Relaxed structures from a DFT study of an interstitial O2 molecule in amorphous In-Ga-Zn oxide (In:Ga:Zn = 2:3:1)

They can include metastable forms and reference structures, such as a clean host or a free molecule. Learned potentials proposed many of the starting structures, and made any amorphous part.

A periodic cell (Ga36In24O104Zn12, net moment 2 μB), relaxed in r2SCAN:
176
Lattice="13.0351 0 0 0 13.0351 0 0 0 13.0351" pbc="T T T"
Ga 1.681 1.107 0.046
O 0.691 7.915 0.043
Ga 8.611 4.31 0.121
O 11.318 6.884 0.246
O 5.709 9.847 0.207
Ga 5.545 3.345 0.306
O 3.522 1.024 0.397
O 6.789 4.674 0.486
Ga 3.597 5.638 0.497
Ga 0.112 6.176 0.604
O 8.442 0.083 0.977
O 8.532 10.313 0.989
In 6.81 11.575 1.049
O 12.521 4.35 1.057
Ga 4.386 8.76 1.189
Zn 9.725 6.66 1.339
O 8.015 7.589 1.301
O 11.689 9.703 1.292
In 0.249 11.132 1.261
O 3.084 11.668 1.272
O 1.946 5.598 1.357
Ga 12.027 1.278 1.497
O 0.78 1.72 1.55
O 9.568 4.768 1.597
In 9.978 11.615 1.845
O 11.799 12.532 1.812
O 5.484 2.65 2.019
In 6.441 6.3 1.986
O 3.952 11.153 1.952
O 5.827 0.009 2.11
Ga 4.327 1.186 2.082
Zn 7.285 1.339 2.134
In 1.226 3.68 2.129
O 4.515 5.512 2.092
O 2.921 8.706 2.389
O 5.699 8.261 2.524
O 12.942 6.868 2.566
O 10.998 2.193 2.705
In 11.163 4.281 2.826
In 11.613 8.445 2.937
In 8.239 9.09 2.913
O 2.92 2.779 2.95
In 1.937 7.04 3.045
O 1.161 11.296 3.119
Zn 4.428 4.02 3.238
O 9.819 7.42 3.238
O 7.202 10.934 3.212
O 8.141 2.408 3.414
O 10.084 10.144 3.44
O 3.762 0.331 3.624
O 9.431 12.856 3.572
O 7.221 5.515 3.715
O 0.017 4.082 3.779
Ga 9.713 1.591 3.884
In 2.637 10.086 4.035
Zn 5.323 12.146 4.03
Ga 2.625 1.534 4.344
Zn 5.605 8.809 4.431
Zn 7.132 3.672 4.458
O 12.442 9.502 4.465
Ga 8.159 11.932 4.47
O 0.901 0.965 4.6
O 2.359 5.635 4.561
O 4.562 10.443 4.587
O 10.219 4.804 4.69
In 8.771 6.35 4.709
Ga 0.529 12.201 4.659
O 5.234 3.665 4.889
O 7.625 8.619 4.937
O 2.082 8.283 5.049
Ga 0.661 5.113 5.115
Ga 10.96 10.556 5.143
O 11.822 12.192 5.218
O 6.769 12.893 5.152
O 10.3 1.963 5.597
O 5.236 7.34 5.709
O 1.811 11.245 5.719
O 9.14 10.998 5.787
O 12.839 6.552 5.932
O 2.74 2.336 5.99
Ga 9.845 3.668 6.144
In 3.276 6.888 6.147
In 0.247 8.663 6.109
Zn 0.619 2.136 6.163
O 8.01 3.817 6.23
Ga 4.157 3.493 6.297
Ga 7.938 9.709 6.431
Zn 11.105 0.43 6.565
O 0.401 4.05 6.61
O 8.28 6.723 6.72
O 4.435 12.852 6.806
O 11.564 9.864 6.912
O 6.48 10.707 6.925
Ga 6.258 12.588 6.923
Ga 3.121 11.538 6.989
O 3.342 4.953 7.136
Ga 6.399 6.957 7.079
O 12.644 1.154 7.427
O 10.753 4.549 7.538
Ga 12.152 5.777 7.483
O 4.964 2.744 7.761
O 3.649 9.968 7.847
O 7.067 0.896 7.884
In 6.989 3.276 7.945
O 5.982 5.445 8.021
O 11.223 7.311 8.047
Ga 9.433 7.424 7.95
O 0.967 8.602 8.028
O 8.952 9.271 7.975
Zn 10.277 10.866 8.016
O 9.986 12.724 8.007
O 3.492 7.259 8.237
In 1.695 4.193 8.264
O 6.368 8.401 8.291
In 3.728 1.212 8.393
Ga 5.409 10.012 8.439
O 2.503 12.534 8.429
O 9.096 2.506 8.571
Ga 8.697 0.729 8.682
O 1.876 2.223 8.775
O 0.307 5.6 8.922
Ga 4.286 5.656 8.892
Ga 2.59 8.738 9.012
In 12.244 8.987 9.012
Ga 0.301 1.313 9.086
O 5.845 11.655 9.226
In 10.655 3.504 9.359
O 8.833 6.954 9.624
Zn 7.704 8.76 9.666
O 11.307 10.655 9.781
O 3.011 4.576 9.851
O 7.044 3.789 9.964
O 12.237 2.41 10.071
Ga 2.172 11.868 10.082
O 0.601 12.879 10.14
O 1.797 10.091 10.174
O 4.642 9.344 10.414
O 8.171 0.414 10.53
O 4.004 1.714 10.503
In 7.208 5.766 10.53
O 5.112 6.103 10.502
Ga 0.669 6.482 10.537
O 2.118 7.643 10.608
Ga 7.012 11.94 10.569
O 12.234 7.698 10.701
O 7.981 10.369 10.835
Zn 7.289 2.276 11.043
O 11.033 4.681 10.954
Ga 3.076 3.234 11.107
Zn 9.894 10.498 11.113
In 10.39 6.645 11.211
Ga 4.969 7.735 11.274
O 6.856 7.831 11.29
O 3.51 12.129 11.316
In 12.372 11.968 11.397
Ga 4.486 10.596 11.842
Ga 4.607 0.601 11.89
O 1.533 2.559 11.938
O 0.608 5.33 11.931
O 10.043 8.734 11.95
Ga 1.664 9.038 11.879
In 12.53 3.481 11.976
O 8.676 5.784 12.053
O 5.906 12.156 12.078
O 0.027 10.149 12.197
O 10.473 12.038 12.167
O 8.758 2.735 12.262
In 9.587 0.872 12.435
O 5.975 1.845 12.38
O 3.958 4.059 12.62
Ga 11.937 8.658 12.734
In 7.949 8.86 12.665
O 11.505 1.73 12.81
O 3.165 9.635 12.797
O 0.842 12.552 12.861
O 4.403 7.235 13.011

A periodic cell (Ga36In24O104Zn12, net moment 2 μB), relaxed in HSE06:
176
Lattice="13.0351 0 0 0 13.0351 0 0 0 13.0351" pbc="T T T"
Ga 1.665 1.115 0.045
Ga 8.611 4.303 0.14
O 11.316 6.888 0.242
O 5.681 9.878 0.247
Ga 5.545 3.354 0.301
O 3.51 1.012 0.389
O 6.796 4.672 0.503
Ga 3.603 5.635 0.498
Ga 0.11 6.179 0.598
O 8.454 0.083 0.984
O 8.544 10.333 0.977
O 12.521 4.362 1.061
In 6.809 11.564 1.051
Ga 4.372 8.746 1.186
O 2.966 11.681 1.232
O 8.026 7.61 1.33
O 11.727 9.685 1.289
In 0.198 11.165 1.274
O 1.955 5.6 1.354
Zn 9.73 6.66 1.352
Ga 12.011 1.3 1.494
O 0.762 1.741 1.542
O 9.582 4.77 1.602
O 11.741 12.553 1.779
O 3.84 11.219 1.896
In 9.922 11.665 1.905
O 5.473 2.631 2
In 6.447 6.302 1.999
Ga 4.344 1.161 2.053
Zn 7.287 1.331 2.149
In 1.211 3.697 2.128
O 4.539 5.485 2.071
O 5.836 13.024 2.112
O 2.91 8.706 2.393
O 12.962 6.895 2.542
O 5.666 8.223 2.509
O 10.996 2.198 2.729
In 11.158 4.276 2.834
In 11.639 8.453 2.929
In 8.29 9.102 2.921
O 2.89 2.806 2.95
In 1.936 7.043 3.036
O 1.126 11.279 3.13
Zn 4.425 3.999 3.225
O 9.85 7.437 3.247
O 7.252 10.928 3.201
O 8.131 2.408 3.431
O 10.112 10.162 3.429
O 3.761 0.354 3.601
O 9.408 12.875 3.617
O 7.249 5.53 3.713
O 0.01 4.125 3.765
Ga 9.703 1.609 3.906
In 2.618 10.076 4.04
Zn 5.295 12.163 4.063
Ga 2.622 1.55 4.323
Zn 5.611 8.806 4.402
Zn 7.139 3.694 4.481
O 12.43 9.47 4.483
O 4.551 10.434 4.517
Ga 8.145 11.925 4.499
O 0.916 0.961 4.617
O 2.35 5.664 4.557
O 10.203 4.813 4.69
In 8.783 6.375 4.702
Ga 0.54 12.203 4.673
O 5.235 3.691 4.883
O 7.642 8.613 4.918
Ga 0.672 5.106 5.124
O 2.079 8.287 5.066
Ga 10.971 10.548 5.15
O 11.836 12.177 5.234
O 6.752 12.861 5.183
O 10.299 1.975 5.609
O 5.235 7.361 5.715
O 1.837 11.258 5.714
O 9.142 10.969 5.779
O 12.842 6.535 5.946
O 2.772 2.326 5.975
Ga 9.846 3.679 6.144
In 3.288 6.887 6.135
In 0.238 8.632 6.109
Zn 0.673 2.114 6.212
Ga 4.171 3.499 6.295
O 8.016 3.802 6.26
Ga 7.939 9.69 6.427
Zn 11.115 0.436 6.572
O 0.433 4.041 6.608
O 8.274 6.731 6.708
O 4.442 12.837 6.83
O 11.552 9.84 6.908
O 6.473 10.674 6.91
Ga 3.12 11.538 7.007
Ga 6.259 12.56 6.968
O 3.338 4.954 7.118
Ga 6.394 6.955 7.079
O 12.654 1.14 7.445
O 10.777 4.518 7.539
Ga 12.153 5.765 7.49
O 4.976 2.732 7.747
O 7.084 0.892 7.882
O 3.647 9.973 7.868
In 6.991 3.264 7.96
O 5.957 5.437 7.989
O 11.2 7.289 8.03
Ga 9.412 7.413 7.959
O 0.937 8.623 8.026
O 8.943 9.254 7.973
Zn 10.278 10.861 8.009
O 9.972 12.718 7.992
O 3.469 7.255 8.221
In 1.712 4.213 8.264
O 6.367 8.386 8.307
In 3.722 1.227 8.379
Ga 5.412 9.997 8.443
O 2.513 12.547 8.435
O 9.095 2.501 8.633
Ga 8.702 0.725 8.694
O 1.871 2.234 8.732
O 0.311 5.594 8.921
Ga 4.293 5.672 8.888
Ga 2.559 8.73 8.995
In 12.205 8.954 8.991
Ga 0.316 1.313 9.099
O 5.896 11.646 9.191
In 10.679 3.486 9.353
O 8.83 6.942 9.636
Zn 7.698 8.751 9.686
O 3.04 4.566 9.838
O 11.309 10.625 9.764
O 7.044 3.804 9.963
O 12.252 2.41 10.079
Ga 2.194 11.867 10.08
O 0.625 12.879 10.149
O 1.833 10.095 10.176
O 4.702 9.358 10.438
O 8.164 0.408 10.53
O 3.979 1.703 10.491
O 5.145 6.138 10.477
Ga 0.649 6.484 10.54
In 7.221 5.763 10.553
O 2.09 7.647 10.583
Ga 7.017 11.932 10.573
O 12.207 7.678 10.677
O 7.986 10.363 10.842
O 11.027 4.669 10.943
Zn 7.298 2.281 11.041
Ga 3.084 3.234 11.108
Zn 9.9 10.507 11.11
In 10.393 6.627 11.225
Ga 5.004 7.747 11.29
O 6.885 7.826 11.338
O 3.521 12.121 11.323
In 12.39 11.939 11.364
Ga 4.602 0.602 11.88
O 1.536 2.565 11.935
O 0.591 5.325 11.925
O 10.057 8.736 11.949
Ga 1.669 9.038 11.865
Ga 4.49 10.591 11.86
In 12.524 3.488 11.977
O 8.686 5.768 12.062
O 10.491 12.09 12.072
O 5.913 12.161 12.072
O 0.031 10.146 12.185
O 8.729 2.715 12.308
In 9.595 0.875 12.439
O 5.947 1.865 12.351
O 3.967 4.069 12.606
Ga 11.946 8.656 12.728
In 7.997 8.858 12.68
O 11.473 1.784 12.831
O 3.17 9.61 12.786
O 0.79 12.575 12.876
O 4.398 7.23 13.001
O 0.684 7.898 13.031

A periodic cell (Ga36In24O104Zn12, charge -1, net moment 1 μB), relaxed in r2SCAN:
176
Lattice="13.0351 0 0 0 13.0351 0 0 0 13.0351" pbc="T T T"
Ga 1.663 1.111 0.008
O 4.445 7.272 0.026
O 0.653 7.915 0.013
Ga 8.553 4.302 0.109
O 5.782 9.807 0.121
O 11.283 6.887 0.227
O 3.501 1.101 0.309
Ga 5.482 3.317 0.308
O 6.746 4.629 0.525
Ga 3.591 5.678 0.499
Ga 0.088 6.181 0.587
O 8.442 0.071 0.952
O 12.495 4.354 1.035
O 8.521 10.307 0.989
In 6.788 11.555 1.018
O 3.864 11.728 1.136
Ga 4.389 8.885 1.236
In 0.255 11.134 1.22
O 1.922 5.606 1.334
Zn 9.682 6.66 1.315
O 7.975 7.578 1.264
O 11.671 9.714 1.266
Ga 12.011 1.278 1.473
O 0.761 1.726 1.512
O 9.547 4.768 1.562
In 9.969 11.606 1.832
O 11.788 12.529 1.775
Ga 4.323 0.973 1.981
O 5.391 2.547 1.985
In 6.386 6.322 1.976
Zn 7.282 1.341 2.126
In 1.192 3.689 2.116
O 4.493 5.481 2.096
O 4.106 10.813 2.057
O 5.9 13.011 2.144
O 2.899 8.627 2.382
O 12.901 6.867 2.54
O 5.724 8.306 2.566
O 10.984 2.196 2.684
In 11.127 4.292 2.803
In 11.579 8.451 2.906
In 8.185 9.075 2.894
O 2.834 2.826 3.001
In 1.894 7.018 3.052
O 1.17 11.311 3.058
Zn 4.419 3.932 3.184
O 9.784 7.425 3.208
O 7.178 10.913 3.228
O 8.133 2.432 3.385
O 10.056 10.139 3.426
O 3.753 0.294 3.597
O 9.412 12.859 3.554
O 7.211 5.53 3.687
O 13.003 4.107 3.757
Ga 9.695 1.596 3.86
In 2.696 10.122 3.913
Zn 5.313 12.068 4.026
Ga 2.634 1.519 4.311
Zn 7.122 3.696 4.436
O 12.425 9.5 4.429
Zn 5.59 8.819 4.484
Ga 8.15 11.924 4.459
O 0.911 0.946 4.593
O 2.329 5.631 4.569
Ga 0.535 12.182 4.616
O 10.182 4.82 4.671
In 8.739 6.378 4.7
O 4.534 10.43 4.776
O 5.229 3.678 4.861
O 2.102 8.303 5.018
O 7.634 8.605 4.95
Ga 0.632 5.107 5.103
Ga 10.954 10.554 5.117
O 6.759 12.872 5.147
O 11.82 12.189 5.176
O 10.276 1.969 5.572
O 5.234 7.31 5.716
O 1.8 11.202 5.661
O 9.144 10.999 5.779
O 12.843 6.568 5.918
O 2.765 2.289 5.987
Ga 9.825 3.676 6.123
In 3.258 6.894 6.128
In 0.289 8.707 6.065
Zn 0.653 2.112 6.163
O 7.989 3.817 6.216
Ga 4.151 3.497 6.266
Ga 7.942 9.712 6.428
Zn 11.098 0.43 6.519
O 0.401 4.034 6.587
O 8.258 6.705 6.723
O 4.441 12.843 6.774
O 11.575 9.876 6.886
Ga 3.15 11.496 6.9
Ga 6.258 12.576 6.923
O 6.499 10.703 6.952
O 3.348 4.955 7.119
Ga 6.384 6.962 7.099
O 12.613 1.166 7.401
O 10.746 4.561 7.508
Ga 12.142 5.797 7.458
O 4.958 2.739 7.728
O 7.078 0.902 7.859
In 6.98 3.244 7.928
Ga 9.421 7.414 7.935
O 3.645 9.968 7.855
O 11.209 7.32 8.015
O 0.958 8.6 8.001
O 8.96 9.265 7.965
Zn 10.283 10.872 7.987
O 9.99 12.729 7.979
O 5.985 5.474 8.09
In 1.69 4.208 8.238
O 3.466 7.263 8.223
In 3.684 1.211 8.316
O 6.356 8.411 8.297
O 2.475 12.514 8.332
O 9.101 2.508 8.539
Ga 5.394 10.022 8.477
Ga 8.704 0.731 8.666
O 1.84 2.226 8.715
O 0.286 5.6 8.901
Ga 4.261 5.685 8.912
Ga 2.571 8.744 8.999
In 12.233 8.983 8.978
Ga 0.271 1.322 9.059
O 5.837 11.698 9.194
In 10.644 3.522 9.332
O 8.825 6.941 9.603
Zn 7.712 8.77 9.649
O 2.986 4.585 9.834
O 11.3 10.649 9.754
O 7.04 3.777 9.938
Ga 2.17 11.865 9.997
O 12.205 2.406 10.053
O 1.768 10.097 10.146
O 0.597 12.88 10.092
O 3.971 1.739 10.438
O 4.639 9.388 10.432
O 8.169 0.419 10.507
In 7.155 5.77 10.465
O 5.059 6.142 10.533
Ga 0.629 6.489 10.521
O 2.079 7.649 10.586
Ga 6.993 11.953 10.552
O 12.191 7.697 10.673
O 7.973 10.388 10.804
O 11.017 4.689 10.932
Zn 7.279 2.278 11.033
Ga 3.059 3.248 11.098
Zn 9.884 10.499 11.089
In 10.34 6.64 11.209
O 6.865 7.828 11.242
O 3.493 12.152 11.238
Ga 4.979 7.787 11.315
In 12.378 11.961 11.353
Ga 4.574 0.617 11.816
O 1.5 2.563 11.892
O 0.577 5.334 11.911
O 10.01 8.738 11.933
Ga 1.649 9.041 11.862
Ga 4.442 10.652 11.902
In 12.507 3.484 11.958
O 8.616 5.75 12.011
O 10.478 12.042 12.12
O 5.888 12.178 12.052
O 0.008 10.147 12.17
O 5.938 1.855 12.331
O 8.739 2.723 12.261
In 9.579 0.864 12.412
O 3.928 4.089 12.605
In 7.898 8.879 12.647
Ga 11.906 8.661 12.708
O 11.489 1.732 12.788
O 3.137 9.627 12.785
O 0.845 12.547 12.822

A periodic cell (Ga36In24O104Zn12, charge -1, net moment 1 μB), relaxed in HSE06:
176
Lattice="13.0351 0 0 0 13.0351 0 0 0 13.0351" pbc="T T T"
Ga 1.649 1.121 0.004
O 4.425 7.268 0.012
Ga 8.548 4.296 0.131
O 5.789 9.819 0.139
O 11.281 6.891 0.225
O 3.487 1.088 0.294
Ga 5.476 3.321 0.302
O 6.746 4.624 0.542
Ga 3.594 5.672 0.496
Ga 0.087 6.183 0.58
O 8.457 0.076 0.959
O 12.49 4.365 1.036
O 8.545 10.33 0.981
In 6.798 11.543 1.025
O 3.876 11.73 1.122
Ga 4.358 8.878 1.228
In 0.226 11.164 1.231
O 1.927 5.605 1.33
Zn 9.683 6.666 1.324
O 7.977 7.605 1.301
O 11.72 9.701 1.264
Ga 11.999 1.301 1.471
O 0.747 1.747 1.502
O 9.553 4.776 1.569
O 11.748 12.55 1.745
Ga 4.338 0.923 1.943
In 9.93 11.659 1.884
O 5.37 2.516 1.958
In 6.382 6.331 1.994
O 4.067 10.815 2.019
Zn 7.279 1.34 2.14
In 1.172 3.706 2.117
O 4.513 5.45 2.071
O 5.918 12.989 2.154
O 2.86 8.638 2.382
O 12.918 6.89 2.516
O 5.659 8.272 2.544
O 10.979 2.201 2.703
In 11.116 4.289 2.808
In 11.611 8.461 2.898
In 8.256 9.094 2.902
O 2.791 2.872 3.031
In 1.89 7.018 3.042
O 1.146 11.303 3.068
Zn 4.419 3.903 3.167
O 9.82 7.444 3.215
O 7.223 10.896 3.219
O 8.123 2.436 3.401
O 10.094 10.162 3.414
O 3.747 0.316 3.57
O 9.386 12.878 3.592
O 12.986 4.153 3.743
O 7.231 5.551 3.688
Ga 9.684 1.612 3.879
In 2.672 10.109 3.923
Zn 5.278 12.098 4.072
Ga 2.631 1.534 4.296
Zn 5.599 8.818 4.448
O 12.418 9.472 4.449
Zn 7.128 3.72 4.46
Ga 8.134 11.915 4.482
O 0.924 0.946 4.609
O 2.315 5.661 4.564
Ga 0.546 12.188 4.63
O 10.161 4.83 4.669
In 8.748 6.406 4.691
O 4.524 10.421 4.725
O 5.229 3.693 4.851
O 7.655 8.597 4.926
O 2.095 8.307 5.039
Ga 0.639 5.102 5.11
Ga 10.968 10.549 5.126
O 11.834 12.18 5.188
O 6.745 12.842 5.18
O 10.274 1.983 5.581
O 5.235 7.334 5.721
O 1.823 11.22 5.658
O 9.144 10.971 5.767
O 12.839 6.549 5.931
O 2.803 2.266 5.984
Ga 9.823 3.689 6.12
In 3.271 6.893 6.113
In 0.275 8.668 6.068
Zn 0.7 2.091 6.21
O 7.993 3.802 6.246
Ga 4.165 3.5 6.262
Ga 7.944 9.693 6.422
Zn 11.105 0.438 6.526
O 0.432 4.023 6.582
O 8.252 6.713 6.71
O 4.448 12.824 6.798
O 11.561 9.855 6.883
O 6.49 10.666 6.933
Ga 3.143 11.499 6.92
Ga 6.261 12.546 6.97
O 3.342 4.954 7.096
Ga 6.378 6.959 7.098
O 12.622 1.15 7.42
O 10.768 4.531 7.508
Ga 12.138 5.788 7.468
O 4.97 2.728 7.714
O 7.092 0.895 7.861
In 6.981 3.23 7.944
Ga 9.398 7.405 7.945
O 3.642 9.973 7.873
O 11.184 7.3 8.001
O 0.925 8.62 8.001
O 8.949 9.25 7.963
Zn 10.281 10.866 7.986
O 9.973 12.721 7.963
O 5.958 5.464 8.054
In 1.704 4.229 8.234
O 3.441 7.257 8.204
In 3.672 1.228 8.293
O 6.354 8.393 8.314
O 2.477 12.53 8.336
Ga 5.396 10.003 8.479
O 9.097 2.501 8.6
Ga 8.708 0.725 8.678
O 1.83 2.241 8.677
O 0.289 5.597 8.899
Ga 4.268 5.699 8.905
Ga 2.54 8.737 8.978
In 12.193 8.954 8.961
Ga 0.281 1.324 9.073
O 5.893 11.68 9.162
In 10.662 3.509 9.328
O 8.819 6.928 9.615
Zn 7.705 8.76 9.671
O 11.297 10.621 9.743
O 3.01 4.578 9.818
O 7.042 3.794 9.937
Ga 2.189 11.866 9.993
O 12.215 2.409 10.06
O 1.801 10.101 10.145
O 0.616 12.882 10.103
O 3.942 1.73 10.42
O 4.695 9.4 10.449
O 8.165 0.413 10.511
In 7.167 5.768 10.494
O 5.088 6.171 10.507
Ga 0.609 6.493 10.524
O 2.052 7.654 10.561
Ga 7.001 11.944 10.559
O 12.162 7.68 10.652
O 7.978 10.382 10.816
O 11.007 4.683 10.921
Zn 7.289 2.286 11.032
Ga 3.061 3.248 11.092
Zn 9.89 10.502 11.101
In 10.338 6.629 11.226
O 3.513 12.144 11.228
Ga 5.003 7.796 11.326
O 6.887 7.819 11.286
In 12.397 11.934 11.329
Ga 4.565 0.62 11.797
Ga 1.655 9.044 11.846
O 1.498 2.569 11.886
O 0.56 5.331 11.903
O 10.014 8.738 11.945
Ga 4.459 10.651 11.907
In 12.5 3.493 11.958
O 8.624 5.737 12.027
O 10.498 12.093 12.037
O 5.895 12.183 12.049
O 0.015 10.143 12.158
O 5.909 1.875 12.297
O 8.711 2.707 12.304
In 9.586 0.869 12.416
O 3.932 4.095 12.588
Ga 11.915 8.659 12.704
In 7.91 8.888 12.67
O 11.463 1.781 12.806
O 3.152 9.611 12.765
O 0.818 12.559 12.835
O 0.65 7.899 12.999

A periodic cell (Ga36In24O104Zn12, charge -2), relaxed in r2SCAN:
176
Lattice="13.0351 0 0 0 13.0351 0 0 0 13.0351" pbc="T T T"
O 3.553 1.113 0.145
Ga 5.492 3.145 0.098
Ga 8.696 4.159 0.059
O 5.684 9.777 0.117
O 11.309 6.918 0.286
Ga 3.698 5.62 0.43
Ga 0.118 6.197 0.556
O 8.768 0.37 0.978
O 12.508 4.38 1.013
Ga 4.087 8.971 1.108
O 3.789 11.923 1.133
Zn 9.544 6.569 1.247
In 0.254 11.198 1.192
O 2.048 5.61 1.3
O 11.762 9.713 1.291
O 8.32 10.42 1.287
Ga 12.056 1.293 1.502
O 0.828 1.742 1.508
O 7.866 7.689 1.472
O 9.508 4.642 1.613
Ga 4.453 0.592 1.8
O 5.456 2.325 1.758
In 6.274 10.903 1.837
O 11.774 12.55 1.796
O 4.786 5.339 1.91
In 9.873 11.779 1.858
Zn 7.376 1.243 2.043
In 1.207 3.746 2.065
O 4.125 10.841 2.077
O 2.546 8.771 2.18
In 6.207 6.724 2.447
O 6.104 12.861 2.381
O 12.995 6.802 2.501
O 5.318 8.582 2.671
O 11.018 2.162 2.756
In 11.141 4.269 2.828
In 11.715 8.384 2.858
O 2.822 3.022 3.048
Zn 4.605 3.718 2.958
In 1.959 7.04 3.002
O 1.174 11.444 3.02
O 9.963 7.303 3.138
In 8.529 9.013 3.071
O 8.09 2.436 3.358
O 10.174 10.233 3.425
O 3.799 0.458 3.562
O 9.219 12.838 3.628
O -0.001 4.133 3.737
In 2.699 10.209 3.749
O 7.282 5.632 3.782
O 7.101 10.503 3.794
Ga 9.632 1.59 3.854
Ga 2.59 1.633 4.208
Zn 7.166 3.741 4.417
O 12.481 9.476 4.392
O 2.377 5.701 4.517
O 0.915 0.977 4.575
Ga 0.525 12.211 4.609
Zn 5.135 12.591 4.604
O 5.25 3.701 4.738
O 10.234 4.747 4.737
Ga 8.126 11.839 4.667
In 8.907 6.348 4.809
O 2.28 8.366 4.94
Zn 5.655 9.37 4.892
O 4.266 10.784 4.995
Ga 0.672 5.182 5.052
O 8.199 8.366 5.066
Ga 11.038 10.529 5.122
O 11.807 12.208 5.144
O 6.865 12.843 5.471
O 10.218 1.925 5.568
O 5.378 7.542 5.71
O 1.656 11.09 5.655
O 12.894 6.634 5.883
O 9.235 10.924 5.883
O 2.798 2.269 5.959
In 0.483 8.836 6
Zn 0.619 2.165 6.118
In 3.394 6.934 6.055
Ga 4.163 3.558 6.151
Ga 9.818 3.606 6.221
O 7.982 3.786 6.201
Zn 11.073 0.419 6.495
O 0.4 4.087 6.524
Ga 8.13 9.54 6.501
O 6.451 10.286 6.67
Ga 3.233 11.382 6.69
O 4.539 12.812 6.725
O 8.288 6.525 6.883
O 11.66 9.897 6.884
O 3.293 4.987 6.963
Ga 6.447 6.905 7.103
Ga 6.308 12.495 7.228
O 12.562 1.227 7.345
Ga 12.167 5.799 7.398
O 10.771 4.557 7.54
O 4.928 2.743 7.609
O 5.826 5.363 7.849
O 3.696 9.946 7.836
In 6.919 3.321 7.911
O 0.995 8.528 7.941
O 9.958 12.722 7.944
O 11.2 7.281 8.005
Zn 10.321 10.872 7.982
O 7.021 0.969 8.053
In 3.552 1.264 8.099
Ga 9.411 7.288 8.091
O 9.018 9.18 8.1
O 2.475 12.479 8.093
In 1.714 4.275 8.158
O 3.538 7.266 8.178
O 9.155 2.536 8.41
O 6.411 8.225 8.444
Ga 5.46 9.812 8.388
Ga 8.735 0.779 8.657
O 1.746 2.285 8.654
O 0.304 5.623 8.869
Ga 4.316 5.71 8.908
Ga 2.578 8.718 8.943
In 12.245 8.951 8.881
O 6.246 11.494 8.896
Ga 0.172 1.393 9.021
In 10.527 3.595 9.422
O 11.32 10.608 9.723
O 3.033 4.598 9.753
O 8.838 6.878 9.783
Zn 7.736 8.635 9.816
Ga 2.129 11.855 9.758
O 7.19 3.885 9.891
O 0.566 12.876 9.924
O 1.713 10.094 10.017
O 12.078 2.378 10.072
O 3.909 1.741 10.253
O 4.724 9.398 10.381
O 8.271 0.368 10.485
O 5.132 6.178 10.513
Ga 0.624 6.501 10.495
O 2.087 7.66 10.528
Ga 7.087 11.918 10.515
O 12.203 7.736 10.639
Zn 7.363 2.303 10.933
O 11.081 4.775 10.94
O 7.989 10.329 10.887
Ga 3.042 3.225 10.993
In 7.149 5.651 10.992
O 3.405 12.143 11.027
Zn 9.923 10.476 11.071
In 10.4 6.712 11.277
Ga 5.011 7.82 11.33
In 12.431 11.945 11.263
O 6.893 7.784 11.477
Ga 4.531 0.578 11.585
O 1.496 2.563 11.821
Ga 1.609 9.07 11.765
Ga 4.441 10.721 11.789
O 5.774 12.124 11.758
O 9.019 2.796 11.901
In 12.532 3.497 11.935
O 0.618 5.342 11.886
O 5.963 1.735 12.064
O 10.003 8.805 12.072
O 0.021 10.161 12.143
O 10.543 12.04 12.055
In 9.729 0.899 12.295
O 8.809 5.865 12.33
O 3.949 4.037 12.501
O 3.092 9.727 12.646
Ga 11.929 8.691 12.746
O 11.579 1.792 12.828
In 7.854 9.04 12.802
O 0.799 12.606 12.772
O 6.832 4.37 12.896
Ga 1.702 1.127 13.003
O 4.298 7.318 13.012
O 0.67 7.909 12.967
